Relaxed surfaces of Li4Mn2Hg29Se32 (Cmm2)

Miller indices refer to the conventional cell with roughly a = 17.4 Å, b = 17.4 Å, c = 12.3 Å. A slab's termination, or an adsorbate's site, needn't be the most stable one. Unless it was free, the lattice is the bulk crystal's, which may come from another functional.

A (110) slab (29 Hg, 4 Li, 2 Mn and 32 Se atoms), relaxed in r2SCAN+rVV10 with the first 24 atoms held:
67
Lattice="12.3016 0 0 0 12.3072 0 0 0 26.5756" pbc="T T F"
Se 10.802 1.44 11.733
Se 1.456 10.82 11.691
Se 4.631 1.508 11.78
Se 1.53 4.537 11.765
Se 7.659 4.624 11.776
Se 4.608 7.709 11.769
Se 10.768 7.733 11.767
Se 7.783 10.888 11.833
Mn 9.29 0.069 13.244
Hg 6.191 9.277 13.208
Hg 3.03 0.02 13.265
Hg 6.175 3.034 13.334
Hg 9.239 6.087 13.296
Hg 3.093 6.162 13.328
Hg 12.237 3.016 13.389
Hg 0.033 9.304 13.372
Se 7.777 1.446 14.757
Se 4.599 4.568 14.835
Se 1.534 7.709 14.843
Se 10.701 10.888 14.752
Se 1.545 1.508 14.865
Se 10.759 4.624 14.876
Se 7.678 7.714 14.857
Se 4.623 10.762 14.858
Hg 4.733 8.133 6.609
Hg 3.156 6.215 8.426
Hg 9.331 0.008 8.542
Se 10.994 10.522 8.545
Se 7.557 1.702 8.592
Se 10.935 4.389 8.593
Se 4.868 4.454 8.58
Hg 9.225 6.146 8.587
Se 1.318 7.858 8.569
Se 7.51 7.896 8.629
Se 4.493 10.949 8.644
Se 1.426 1.523 8.812
Mn 2.974 0.058 10.021
Hg 3.145 3.116 10.069
Hg 3.222 9.222 10.141
Hg 6.144 6.184 10.231
Hg 9.175 9.31 10.2
Hg 6.235 12.225 10.152
Li 12.204 12.254 10.159
Li 0.026 2.938 10.293
Hg 9.147 2.992 10.327
Hg 0.013 6.111 10.255
Li 0 9.233 10.313
Hg 9.178 3.018 16.393
Hg 3.077 3.066 16.446
Hg 0.016 6.188 16.435
Hg 9.078 9.365 16.437
Hg 12.254 12.285 16.426
Hg 6.054 6.299 16.461
Hg 3.254 9.168 16.515
Hg 6.254 12.146 16.47
Se 4.446 1.321 17.938
Se 7.876 4.804 17.902
Se 10.543 7.536 17.91
Se 1.724 10.965 17.939
Se 10.553 1.345 18.002
Se 1.727 4.808 17.986
Hg 6.158 3.068 18.058
Hg 12.283 3.082 18.114
Se 4.445 7.505 18.076
Hg 12.287 9.246 18.063
Se 7.881 10.957 18.074
Li 6.191 9.204 18.423
